Relaxed structures from a DFT study of interstitial H near the interface of HfO2/SiO2 on Si0.75Ge0.25(001) strained to Si

They can include metastable forms and reference structures, such as a clean host or a free molecule. Learned potentials proposed many of the starting structures, and made any amorphous part.

A periodic cell (Ge22H5Hf33O130Si100, net moment 1 μB), relaxed in HSE06:
290
Lattice="10.8885 0 0 0 10.8885 0 1.0626 -0.3853 38.1647" pbc="T T T"
O 2.808 2.784 0.108
Si 8.641 3.667 0.186
Si 4.047 3.842 0.24
O 8.318 8.146 0.17
Si 9.502 9.254 0.219
Si 1.53 1.813 0.345
Si 2.016 7.056 0.308
Si 4.037 9.431 0.306
Si 7.195 7.012 0.426
Si 7.444 1.675 0.512
Si 0.26 8.123 1.516
Ge 2.771 0.093 1.577
Si 5.654 2.728 1.625
Si 8.536 0.01 1.66
Si 3.088 5.502 1.652
Ge 5.57 8.217 1.657
Ge 10.901 2.855 1.795
Ge 8.312 5.402 1.771
Si 4.275 1.367 2.971
Ge 1.583 4.21 3.025
Si 9.838 6.777 2.983
Si 1.499 9.526 2.994
Ge 7.031 9.604 3.002
Si 6.899 4.078 3.128
Si 4.33 6.816 3.125
Si 9.747 1.328 3.166
Si 5.612 0.037 4.391
Ge 2.941 2.731 4.4
Si 8.327 2.72 4.435
Ge 8.408 8.139 4.367
Si 2.903 8.207 4.384
Si 0.237 -0.025 4.471
Si 0.221 5.499 4.461
Si 5.645 5.471 4.515
Si 1.575 1.366 5.818
Si 6.965 1.374 5.765
Si 4.262 4.116 5.806
Si 9.73 4.093 5.785
Si 7.038 6.817 5.835
Si 1.565 6.863 5.774
Si 4.282 9.547 5.781
Si 9.734 9.527 5.779
Ge 8.346 0.005 7.142
Si 2.961 0.042 7.173
Si 0.199 2.732 7.169
Ge 5.61 2.723 7.162
Ge 2.902 5.488 7.176
Si 8.409 5.468 7.18
Si 5.654 8.19 7.171
Ge 11.064 8.159 7.179
Si 9.73 1.369 8.533
Si 4.284 1.373 8.594
Si 1.535 4.106 8.553
Ge 7.001 4.12 8.555
Si 4.316 6.822 8.555
Si 9.719 6.803 8.604
Si 7.001 9.535 8.566
Ge 1.568 9.57 8.553
Si 5.683 0.028 9.935
Si 11.03 0.004 9.916
Si 2.939 2.796 9.904
Si 8.354 8.185 9.944
Ge 8.355 2.696 9.96
Si 11.09 5.449 9.952
Si 5.628 5.469 9.95
Ge 2.96 8.176 9.964
Si 1.545 1.399 11.132
Si 9.698 4.116 11.288
Si 1.556 6.805 11.33
Si 6.978 6.833 11.287
Si 4.37 9.564 11.293
Si 6.992 1.339 11.401
Si 4.302 4.114 11.358
Si 9.689 9.544 11.353
Ge 2.952 0.11 12.507
Ge 11.05 2.658 12.548
Si 2.974 5.537 12.703
Ge 8.326 5.477 12.69
Si 11.088 8.179 12.679
Si 8.329 -0.028 12.798
Si 5.65 2.73 12.761
Ge 5.679 8.191 12.752
Ge 1.559 4.074 13.882
Si 1.639 9.593 13.869
Si 4.28 1.33 14.076
Si 9.759 1.315 14.064
Si 9.734 6.85 14.075
Si 6.975 4.102 14.152
Si 4.233 6.91 14.188
Ge 7.03 9.519 14.351
Si 2.632 2.499 15.229
Si 10.904 5.207 15.224
Si 0.54 0.172 15.291
Si 8.696 2.965 15.313
Si 3.253 8.769 15.344
Si 5.838 5.754 15.448
Si 5.046 10.413 15.392
Si 8.247 7.829 15.629
O 1.559 1.373 15.723
O 9.8 4.099 15.777
O 7.059 6.746 15.881
H 0.772 5.811 16.338
O 3.049 3.293 16.579
O 8.157 2.199 16.651
O 11.188 10.244 16.697
H 5.282 -0.048 16.801
O 2.472 8.652 16.815
O 5.124 5.393 16.867
O 8.895 8.066 17.123
Si 1.274 9.364 17.669
Si 2.581 3.379 18.121
O 6.462 3.532 18.062
Si 7.854 2.711 18.154
O 1.062 3.98 18.235
O 10.039 5.912 18.169
Si 5.309 4.641 18.275
Si 9.789 7.499 18.361
O 11.218 8.253 18.367
O 9.217 3.473 18.633
O 2.662 1.905 18.75
O 3.819 4.215 18.782
Si 10.495 4.487 18.808
O 1.959 10.266 18.825
O 7.468 1.489 19.113
O 5.939 5.563 19.448
Si 2.052 0.751 19.679
O 9.017 7.745 19.792
O 11.435 1.251 20.047
O 6.654 10.07 20.132
Si 7.521 0.541 20.406
O 10.706 4.711 20.38
O 9.112 0.245 20.613
O 2.913 0.571 21.026
Si 6.37 5.181 20.964
Si 10.377 1.019 21.218
O 7.809 4.526 21.247
Si 9.188 7.98 21.389
Hf 5.987 8.79 21.455
O 5.263 4.159 21.595
O 6.364 6.653 21.664
O 7.054 1.206 21.792
O 3.233 5.757 21.832
O 10.347 8.938 21.783
Hf 9.698 4.453 21.99
O 4.144 8.224 22.042
O 10.021 2.403 22.059
O 9.304 6.565 22.231
O 7.839 8.55 22.2
O 2.84 3.144 22.332
O 1.548 7.704 22.313
Si 3.873 4.367 22.356
O 11.034 0.272 22.497
Si 3.007 7.187 22.534
O 5.405 10.252 22.736
Hf 3.125 1.032 22.935
O 11.265 4.798 23.311
Hf 0.691 9.232 23.295
O 2.587 9.955 23.445
Hf 7.564 6.628 23.488
Hf 6.568 0.843 23.683
O 4.879 1.93 23.734
O 1.575 1.815 23.882
O 3.828 4.597 24.01
O 6.458 5.003 23.987
Hf 10.426 1.538 24.112
O 8.842 4.858 24.107
O 8.395 1.977 24.162
O 3.339 7.208 24.206
O 5.869 7.601 24.209
Hf 1.832 3.825 24.338
Hf 4.435 9.189 24.288
O 11.451 7.823 24.823
Hf 10.413 6.027 24.889
O 8.716 7.432 24.944
O 10.631 10.607 24.897
O 6.211 10.149 25.052
O 3.703 0.325 25.23
Hf 7.487 3.601 25.176
Hf 5.03 5.911 25.152
O 10.994 3.057 25.42
O 1.364 5.478 25.616
O 6.563 1.671 25.686
Hf 4.526 2.181 25.868
O 2.703 3 26.053
O 5.573 4.001 26.093
Hf 2.145 7.309 26.172
O 3.698 8.767 26.187
O 6.688 6.26 26.489
O 3.742 6.018 26.669
O 8.601 9.757 26.683
O 9.779 5.989 26.766
Hf 6.818 -0.253 26.914
Hf 8.292 7.57 26.944
O 1.449 0.764 27.019
O 1.272 9.112 27.035
Hf 10.519 10.419 26.951
O 7.975 3.743 27.07
Hf 3.011 10.462 27.073
O 9.922 1.447 27.205
Hf 0.928 2.701 27.321
O 4.683 0.89 27.509
O 6.495 8.815 27.719
Hf 6.502 4.908 28.057
O 1.931 6.89 28.228
O 9.966 7.923 28.184
O 7.252 1.13 28.341
O 10.378 3.904 28.36
Hf 8.864 2.489 28.541
O 2.233 3.773 28.482
O 4.9 3.67 28.629
Hf 3.368 5.457 28.653
O 8.018 6.16 28.702
Hf 9.95 5.847 28.908
O 5.207 6.386 29.003
O 2.765 9.706 29.034
O 10.613 10.317 29.031
Hf 0.823 8.499 29.138
Hf 5.587 1.872 29.362
O 0.913 1.857 29.521
Hf 5.757 8.322 29.546
O 7.29 3.455 29.57
O 5.397 10.474 29.808
O 3.723 1.499 30.059
O 11.059 6.926 30.274
O 9.26 1.861 30.429
Hf 2.347 2.959 30.365
O 2.887 5.093 30.537
O 7.37 8.181 30.523
Hf 10.884 0.473 30.744
Hf 3.603 10.357 30.683
O 9.536 4.641 30.91
O 0.897 9.347 31.045
O 4.406 8.472 31.055
O 5.846 2.489 31.404
Hf 7.922 3.228 31.561
O 1.939 0.835 31.762
O 1.054 3.676 31.823
Si 10.574 4.485 32.126
Si 7.707 8.393 32.085
O 3.5 3.375 32.224
O 7.073 4.912 32.249
Hf 11.156 7.853 32.303
O 9.87 0.08 32.435
O 2.393 7.201 32.422
O 9.168 7.843 32.355
O 7.455 9.943 32.436
Hf 2.509 5.175 32.618
Si 4.822 2.589 32.673
O 7.805 1.689 32.789
O 11.234 5.798 32.779
O 6.505 7.581 32.912
O 3.211 9.829 32.858
O 4.246 1.108 33.037
Si 8.395 0.225 33.071
Si 2.739 0.462 33.15
O 4.73 5.944 33.097
Hf 4.054 7.941 33.119
O 9.756 3.576 33.228
Si 6.376 5.933 33.251
O 5.423 3.301 34.01
O 11.195 8.695 34.1
O 1.918 0.768 34.467
O 2.455 5.19 34.579
O 8.222 0.006 34.686
O 7.174 5.841 34.669
Si 9.973 3.401 34.886
O 3.427 7.601 34.979
O 11.518 2.888 35.201
O 8.836 2.396 35.397
O 9.584 4.863 35.443
O 9.28 7.431 35.404
O 3.486 2.512 35.491
Si 5.11 2.77 35.535
Si 10.77 8.109 35.531
Si 1.949 1.951 35.584
Si 8.473 6.048 35.632
Si 2.458 6.436 35.603
Si 7.797 1.179 35.71
O 6.196 1.547 35.651
O 11.838 6.955 35.888
O 5.439 3.747 36.799
O 10.828 9.175 36.788
O 1.834 1.275 37.05
O 2.868 5.868 37.073
O 7.839 6.049 37.126
O 8.063 0.679 37.214
H 5.748 9.621 37.266
H 10.808 3.377 37.379
H 8.496 3.751 37.579
O 4.012 7.925 38.002

A periodic cell (Ge22H5Hf33O130Si100, charge -1), relaxed in HSE06:
290
Lattice="10.8885 0 0 0 10.8885 0 1.0626 -0.3853 38.1647" pbc="T T T"
O 2.981 2.886 0.039
Si 4.274 4.094 0.216
O 8.29 8.124 0.16
Si 9.454 9.251 0.228
Si 1.747 1.894 0.305
H 5.367 5.182 0.326
Si 4.052 9.383 0.313
Si 1.99 7.034 0.353
Si 7.17 6.957 0.394
Si 7.458 1.803 0.547
Si 9.119 3.546 0.523
Ge 2.835 0.104 1.539
Si 0.226 8.132 1.526
Si 8.495 0.04 1.649
Ge 5.569 8.156 1.645
Ge 0.101 2.757 1.742
Si 5.624 2.764 1.66
Si 3.023 5.448 1.694
Ge 8.274 5.38 1.742
Si 4.294 1.359 2.981
Ge 1.5 4.227 3.047
Si 9.781 6.781 2.975
Si 1.513 9.547 2.96
Ge 6.993 9.603 2.979
Si 6.896 4.074 3.15
Si 4.292 6.791 3.119
Si 9.778 1.296 3.153
Si 5.597 0.023 4.4
Ge 2.905 2.735 4.364
Si 8.35 2.715 4.42
Si 2.898 8.214 4.368
Ge 8.378 8.154 4.356
Si 0.247 -0.042 4.47
Si 0.153 5.511 4.474
Si 5.631 5.472 4.517
Si 6.974 1.365 5.745
Si 1.572 1.367 5.814
Si 4.239 4.103 5.784
Si 9.706 4.091 5.806
Si 7.018 6.825 5.833
Si 1.547 6.864 5.752
Si 4.267 9.541 5.789
Si 9.727 9.519 5.77
Ge 8.345 0.003 7.136
Ge 5.6 2.715 7.135
Si 2.949 0.043 7.174
Si 11.083 2.731 7.169
Ge 2.888 5.486 7.155
Si 8.383 5.471 7.185
Si 5.639 8.188 7.176
Ge 11.053 8.152 7.172
Si 9.722 1.368 8.53
Si 1.529 4.108 8.548
Ge 6.973 4.117 8.547
Si 4.298 6.815 8.549
Ge 1.552 9.569 8.547
Si 4.281 1.372 8.585
Si 9.707 6.799 8.6
Si 6.994 9.535 8.56
Si 5.677 0.027 9.931
Si 11.019 0.002 9.914
Ge 8.34 2.697 9.949
Si 2.935 2.797 9.897
Si 11.081 5.448 9.948
Si 5.609 5.465 9.948
Si 8.345 8.185 9.94
Ge 2.946 8.174 9.957
Si 1.539 1.397 11.125
Si 9.688 4.113 11.279
Si 1.545 6.805 11.328
Si 6.967 6.829 11.279
Si 4.36 9.561 11.285
Si 6.984 1.34 11.397
Si 4.29 4.112 11.359
Si 9.679 9.542 11.351
Ge 2.944 0.108 12.501
Ge 11.042 2.657 12.54
Si 2.963 5.535 12.703
Ge 8.317 5.477 12.682
Ge 5.669 8.188 12.745
Si 11.078 8.179 12.677
Si 8.322 -0.027 12.796
Si 5.642 2.729 12.758
Ge 1.549 4.071 13.881
Si 1.631 9.592 13.868
Si 4.272 1.328 14.072
Si 9.753 1.315 14.061
Si 6.969 4.102 14.147
Si 9.724 6.848 14.071
Si 4.226 6.907 14.186
Ge 7.021 9.518 14.346
Si 2.624 2.497 15.225
Si 10.894 5.207 15.219
Si 0.534 0.174 15.289
Si 8.69 2.967 15.307
Si 3.247 8.767 15.34
Si 5.834 5.753 15.443
Si 5.039 10.412 15.388
Si 8.238 7.828 15.624
O 1.552 1.373 15.732
O 9.791 4.1 15.784
O 7.051 6.746 15.89
H 0.76 5.812 16.336
O 8.15 2.203 16.65
O 3.049 3.289 16.578
O 11.183 10.247 16.7
H 5.272 -0.052 16.799
O 2.468 8.652 16.816
O 5.125 5.384 16.867
O 8.89 8.063 17.122
Si 1.27 9.364 17.666
Si 2.581 3.377 18.118
O 6.459 3.526 18.081
Si 7.854 2.708 18.153
O 1.061 3.978 18.236
O 10.036 5.912 18.176
Si 5.307 4.639 18.275
Si 9.785 7.501 18.357
O 11.214 8.254 18.368
O 9.216 3.471 18.636
O 2.662 1.905 18.753
O 3.816 4.214 18.784
Si 10.495 4.485 18.806
O 1.955 10.263 18.826
O 7.477 1.48 19.109
O 5.936 5.565 19.449
Si 2.051 0.749 19.678
O 9.015 7.749 19.792
O 11.435 1.25 20.051
O 6.657 10.067 20.134
Si 7.525 0.538 20.405
O 10.708 4.707 20.38
O 9.114 0.241 20.621
O 2.913 0.568 21.026
Si 6.375 5.181 20.962
Si 10.379 1.018 21.223
O 7.813 4.524 21.243
Si 9.191 7.98 21.387
Hf 5.99 8.787 21.458
O 5.268 4.16 21.595
O 6.372 6.653 21.663
O 7.054 1.207 21.788
O 3.237 5.756 21.831
O 10.352 8.934 21.784
Hf 9.702 4.452 21.991
O 4.146 8.221 22.03
O 10.026 2.402 22.062
O 9.306 6.564 22.227
O 7.845 8.551 22.203
O 2.847 3.143 22.331
O 1.551 7.7 22.315
Si 3.877 4.367 22.355
O 11.036 0.269 22.501
Si 3.012 7.186 22.532
O 5.406 10.252 22.735
Hf 3.13 1.028 22.935
O 11.271 4.797 23.309
Hf 0.694 9.229 23.298
O 2.591 9.951 23.443
Hf 7.572 6.629 23.489
Hf 6.574 0.841 23.681
O 4.885 1.929 23.73
O 1.58 1.812 23.879
O 3.833 4.599 24.008
O 6.465 5.004 23.981
Hf 10.432 1.534 24.12
O 8.849 4.858 24.105
O 8.402 1.973 24.159
O 3.347 7.21 24.203
O 5.875 7.603 24.205
Hf 1.838 3.823 24.337
Hf 4.439 9.191 24.292
O 11.459 7.82 24.825
Hf 10.421 6.025 24.893
O 8.726 7.432 24.943
O 10.639 10.6 24.896
O 6.222 10.147 25.048
O 3.712 0.318 25.223
Hf 7.49 3.6 25.173
Hf 5.039 5.91 25.151
O 11.003 3.057 25.419
O 1.374 5.477 25.613
O 6.57 1.67 25.68
Hf 4.533 2.176 25.864
O 2.712 2.996 26.047
O 5.578 3.997 26.083
Hf 2.156 7.306 26.175
O 3.709 8.766 26.189
O 6.699 6.256 26.484
O 3.753 6.017 26.667
O 8.609 9.755 26.68
O 9.787 5.988 26.766
Hf 6.825 -0.257 26.913
Hf 8.303 7.569 26.947
O 1.46 0.761 27.012
O 1.284 9.11 27.035
Hf 10.528 10.415 26.956
O 7.985 3.746 27.061
Hf 3.019 10.457 27.082
O 9.93 1.444 27.194
Hf 0.94 2.699 27.326
O 4.696 0.883 27.498
O 6.503 8.812 27.717
Hf 6.515 4.909 28.061
O 1.952 6.896 28.227
O 9.976 7.924 28.181
O 7.265 1.13 28.33
O 10.387 3.904 28.35
Hf 8.876 2.487 28.537
O 2.245 3.778 28.473
O 4.912 3.676 28.623
Hf 3.385 5.459 28.66
O 8.026 6.171 28.703
Hf 9.959 5.844 28.917
O 5.225 6.39 29.005
O 2.773 9.716 29.042
O 10.624 10.317 29.026
Hf 0.833 8.497 29.142
Hf 5.598 1.87 29.354
O 0.92 1.859 29.505
O 7.307 3.459 29.556
Hf 5.777 8.33 29.557
O 5.414 10.482 29.803
O 3.727 1.5 30.034
O 11.076 6.917 30.264
O 9.271 1.859 30.418
Hf 2.355 2.961 30.359
O 2.893 5.093 30.533
O 7.397 8.229 30.526
Hf 10.896 0.471 30.745
Hf 3.624 10.365 30.693
O 9.557 4.639 30.895
O 0.891 9.339 31.043
O 4.422 8.48 31.051
O 5.862 2.463 31.373
Hf 7.936 3.222 31.56
O 1.938 0.825 31.749
O 1.068 3.666 31.822
Si 10.59 4.48 32.119
Si 7.727 8.396 32.098
O 3.519 3.363 32.197
O 7.065 4.912 32.191
O 9.186 7.828 32.344
Hf 11.176 7.85 32.32
O 9.883 0.089 32.431
O 2.412 7.19 32.42
O 7.48 9.932 32.502
Si 4.835 2.561 32.644
Hf 2.533 5.164 32.635
O 7.816 1.683 32.776
O 11.252 5.793 32.768
O 6.508 7.572 32.885
O 3.195 9.81 32.851
O 4.247 1.071 32.964
Si 8.421 0.234 33.101
Si 2.732 0.446 33.145
O 4.74 5.933 33.09
Hf 4.065 7.934 33.134
O 9.761 3.569 33.209
Si 6.39 5.919 33.224
O 5.46 3.265 33.956
O 11.215 8.73 34.089
O 1.917 0.758 34.46
O 2.458 5.202 34.584
O 7.234 5.83 34.606
O 8.29 0.065 34.719
Si 9.988 3.416 34.882
O 3.449 7.592 34.982
O 11.516 2.866 35.197
O 9.296 7.462 35.339
O 3.495 2.518 35.382
O 8.792 2.494 35.405
O 9.662 4.904 35.394
Si 5.121 2.774 35.505
Si 10.777 8.141 35.525
O 6.194 1.528 35.621
Si 1.976 1.955 35.577
Si 8.523 6.061 35.581
Si 2.464 6.441 35.625
Si 7.803 1.236 35.729
O 11.848 6.986 35.861
O 5.459 3.804 36.672
O 10.804 9.184 36.791
O 1.936 1.318 37.053
O 2.839 5.872 37.093
O 7.908 6.029 37.059
O 8.103 0.799 37.238
H 5.757 9.537 37.249
H 10.623 3.579 37.342
O 3.986 7.903 38.037

A periodic cell (Ge22H5Hf33O130Si100, charge +1), relaxed in HSE06:
290
Lattice="10.8885 0 0 0 10.8885 0 1.0626 -0.3853 38.1647" pbc="T T T"
O 2.873 2.772 0.097
Si 3.786 4.086 0.056
O 8.336 8.126 0.159
Si 9.501 9.257 0.2
Si 1.604 1.744 0.329
Si 1.984 7.101 0.285
Si 4.093 9.397 0.267
Si 7.22 6.981 0.403
Si 7.592 1.777 0.496
Si 9.171 3.58 0.498
H 5.209 3.534 0.714
Ge 2.847 0.056 1.533
Si 0.255 8.154 1.513
Si 8.566 0.025 1.648
Ge 5.611 8.195 1.625
Ge 8.327 5.395 1.744
Si 3.02 5.58 1.698
Ge 0.086 2.753 1.775
Si 5.886 2.623 1.873
Si 4.262 1.35 2.99
Ge 1.555 4.205 3.025
Si 9.83 6.798 2.974
Si 1.544 9.528 2.979
Ge 7.039 9.62 2.976
Si 4.387 6.824 3.126
Si 9.798 1.286 3.189
Si 7.011 4.136 3.239
Si 5.643 0.04 4.396
Ge 2.943 2.756 4.394
Si 2.937 8.205 4.376
Ge 8.421 8.167 4.358
Si 0.289 -0.046 4.485
Si 8.411 2.701 4.48
Si 0.215 5.522 4.455
Si 5.669 5.49 4.557
Si 1.605 1.369 5.827
Si 6.999 1.372 5.775
Si 4.28 4.114 5.813
Si 9.775 4.106 5.817
Si 7.068 6.848 5.85
Si 1.591 6.863 5.764
Si 4.306 9.55 5.785
Si 9.763 9.524 5.784
Si 2.988 0.046 7.179
Ge 8.379 0.004 7.151
Si 0.238 2.736 7.187
Ge 5.634 2.722 7.163
Ge 2.922 5.492 7.178
Si 8.431 5.479 7.188
Ge 0.201 8.153 7.18
Si 5.678 8.205 7.185
Si 9.755 1.376 8.54
Si 4.312 1.374 8.6
Si 1.567 4.111 8.567
Ge 7.019 4.128 8.556
Si 4.336 6.828 8.558
Si 9.745 6.805 8.611
Si 7.029 9.543 8.577
Ge 1.588 9.573 8.553
Si 5.709 0.034 9.942
Si 11.052 0.006 9.919
Si 2.969 2.799 9.912
Ge 8.374 2.703 9.962
Si 5.647 5.474 9.953
Si 11.113 5.451 9.959
Ge 2.979 8.181 9.966
Si 8.379 8.187 9.95
Si 1.568 1.401 11.134
Si 9.717 4.12 11.291
Si 1.576 6.81 11.333
Si 7 6.836 11.29
Si 4.392 9.568 11.294
Si 7.013 1.346 11.407
Si 4.326 4.118 11.365
Si 9.71 9.547 11.358
Ge 2.974 0.113 12.509
Ge 11.067 2.659 12.547
Si 2.993 5.54 12.705
Ge 8.345 5.48 12.694
Si 11.107 8.18 12.682
Si 8.347 -0.025 12.8
Si 5.671 2.734 12.767
Ge 5.697 8.194 12.752
Ge 1.574 4.077 13.878
Si 1.658 9.596 13.867
Si 4.298 1.334 14.081
Si 9.775 1.318 14.064
Si 9.752 6.854 14.079
Si 6.993 4.107 14.156
Si 4.249 6.915 14.187
Ge 7.044 9.523 14.351
Si 2.644 2.503 15.228
Si 10.922 5.21 15.226
Si 0.554 0.172 15.287
Si 8.712 2.967 15.315
Si 3.266 8.771 15.347
Si 5.849 5.758 15.448
Si 5.062 10.416 15.396
Si 8.261 7.833 15.63
O 1.573 1.372 15.713
O 9.818 4.099 15.771
O 7.073 6.75 15.872
H 0.796 5.814 16.337
O 8.166 2.198 16.645
O 3.05 3.304 16.573
O 11.198 10.239 16.685
H 5.305 -0.045 16.803
O 2.48 8.649 16.809
O 5.126 5.401 16.86
O 8.905 8.075 17.119
Si 1.281 9.361 17.666
O 6.462 3.534 18.038
Si 7.853 2.713 18.148
Si 2.58 3.384 18.118
O 1.06 3.984 18.228
O 10.04 5.914 18.153
Si 5.31 4.642 18.267
Si 9.794 7.5 18.36
O 11.225 8.251 18.362
O 9.214 3.478 18.623
O 2.661 1.908 18.738
O 3.819 4.22 18.774
Si 10.493 4.491 18.801
O 1.965 10.268 18.814
O 7.46 1.493 19.104
O 5.942 5.561 19.439
Si 2.049 0.755 19.669
O 9.017 7.743 19.785
O 11.431 1.251 20.032
O 6.648 10.071 20.118
Si 7.515 0.54 20.395
O 10.699 4.719 20.372
O 9.106 0.247 20.599
O 2.909 0.574 21.015
Si 6.36 5.18 20.959
Si 10.372 1.02 21.203
O 7.799 4.526 21.244
Si 9.178 7.98 21.384
Hf 5.975 8.791 21.441
O 5.251 4.158 21.584
O 6.348 6.652 21.657
O 7.047 1.205 21.781
O 3.223 5.758 21.823
O 10.332 8.943 21.779
O 10.013 2.404 22.045
Hf 9.688 4.455 21.981
O 4.134 8.225 22.044
O 9.294 6.566 22.226
O 7.825 8.548 22.188
O 2.825 3.147 22.32
Si 3.861 4.367 22.345
O 1.536 7.706 22.304
O 11.032 0.275 22.484
Si 2.994 7.186 22.527
O 5.398 10.249 22.725
Hf 3.108 1.034 22.924
O 11.252 4.804 23.302
Hf 0.68 9.234 23.285
O 2.577 9.958 23.436
Hf 7.549 6.626 23.477
Hf 6.555 0.843 23.669
O 4.863 1.927 23.721
O 1.561 1.821 23.876
O 3.817 4.594 24.001
O 6.444 5.001 23.983
Hf 10.413 1.541 24.095
O 8.829 4.858 24.099
O 8.382 1.979 24.153
O 3.323 7.204 24.2
O 5.855 7.598 24.206
Hf 1.819 3.83 24.325
Hf 4.423 9.185 24.274
O 11.438 7.825 24.815
Hf 10.399 6.029 24.878
O 8.701 7.432 24.934
O 10.62 10.612 24.886
O 6.194 10.149 25.043
Hf 5.014 5.911 25.144
O 3.684 0.329 25.226
Hf 7.475 3.601 25.167
O 10.976 3.062 25.407
O 1.348 5.479 25.61
O 6.547 1.671 25.675
Hf 4.509 2.185 25.85
O 2.686 3.005 26.044
O 5.559 4.002 26.091
Hf 2.129 7.311 26.162
O 3.681 8.77 26.176
O 6.671 6.263 26.485
O 3.728 6.02 26.666
O 8.589 9.758 26.668
O 9.759 5.989 26.758
Hf 6.808 -0.255 26.898
Hf 8.276 7.572 26.929
Hf 10.505 10.425 26.937
O 1.433 0.77 27.019
O 1.254 9.116 27.027
O 7.959 3.744 27.065
Hf 2.995 10.466 27.06
O 9.905 1.452 27.194
Hf 0.907 2.708 27.298
O 4.662 0.901 27.502
O 6.489 8.814 27.716
Hf 6.482 4.911 28.047
O 1.907 6.89 28.221
O 9.949 7.922 28.175
O 7.234 1.129 28.329
O 10.358 3.904 28.358
Hf 8.845 2.489 28.527
O 2.209 3.775 28.473
O 4.875 3.677 28.627
Hf 3.35 5.461 28.643
O 7.998 6.165 28.702
Hf 9.93 5.85 28.89
O 5.189 6.39 29.004
O 2.74 9.701 29.028
O 10.591 10.319 29.024
Hf 11.69 8.502 29.126
Hf 5.561 1.87 29.33
O 0.882 1.855 29.529
Hf 5.757 8.322 29.543
O 7.268 3.455 29.557
O 5.373 10.464 29.791
O 3.702 1.492 30.056
Hf 2.324 2.955 30.345
O 11.033 6.927 30.273
O 9.224 1.851 30.426
O 2.858 5.1 30.532
O 7.365 8.227 30.541
Hf 10.855 0.471 30.739
Hf 3.584 10.348 30.667
O 9.516 4.623 30.919
O 0.868 9.345 31.041
O 4.399 8.466 31.055
O 5.834 2.46 31.38
Hf 7.899 3.22 31.538
O 1.917 0.821 31.762
O 1.043 3.666 31.824
Si 10.562 4.473 32.125
Si 7.696 8.41 32.106
O 3.485 3.37 32.198
O 7.061 4.906 32.244
Hf 11.139 7.842 32.283
O 2.381 7.193 32.42
O 9.153 7.846 32.377
O 9.853 0.103 32.459
O 7.443 9.948 32.511
Si 4.799 2.569 32.628
Hf 2.491 5.169 32.6
O 7.784 1.712 32.816
O 11.222 5.789 32.774
O 6.493 7.58 32.916
O 3.198 9.817 32.859
O 4.22 1.106 33.046
Si 8.384 0.252 33.101
Si 2.716 0.445 33.14
O 4.725 5.935 33.106
Hf 4.046 7.933 33.103
O 9.764 3.564 33.245
Si 6.372 5.931 33.243
O 5.404 3.294 33.96
O 11.199 8.679 34.095
O 1.898 0.748 34.467
O 2.433 5.178 34.58
O 8.219 0.082 34.734
O 7.188 5.835 34.661
Si 9.972 3.422 34.89
O 3.424 7.59 34.981
O 11.488 2.856 35.25
O 9.634 4.897 35.444
O 9.271 7.447 35.429
O 3.453 2.515 35.48
O 8.786 2.506 35.464
Si 5.063 2.8 35.468
Si 10.772 8.11 35.524
Si 1.927 1.924 35.578
Si 8.488 6.046 35.616
Si 2.451 6.43 35.59
Si 7.779 1.262 35.734
O 6.173 1.629 35.716
O 11.842 6.964 35.92
O 5.312 3.892 36.679
O 10.825 9.191 36.778
O 1.872 1.248 37.055
O 2.871 5.858 37.078
O 7.872 5.969 37.124
H 5.806 9.583 37.227
O 8.059 0.808 37.258
H 10.725 3.642 37.35
O 4.023 7.931 37.978
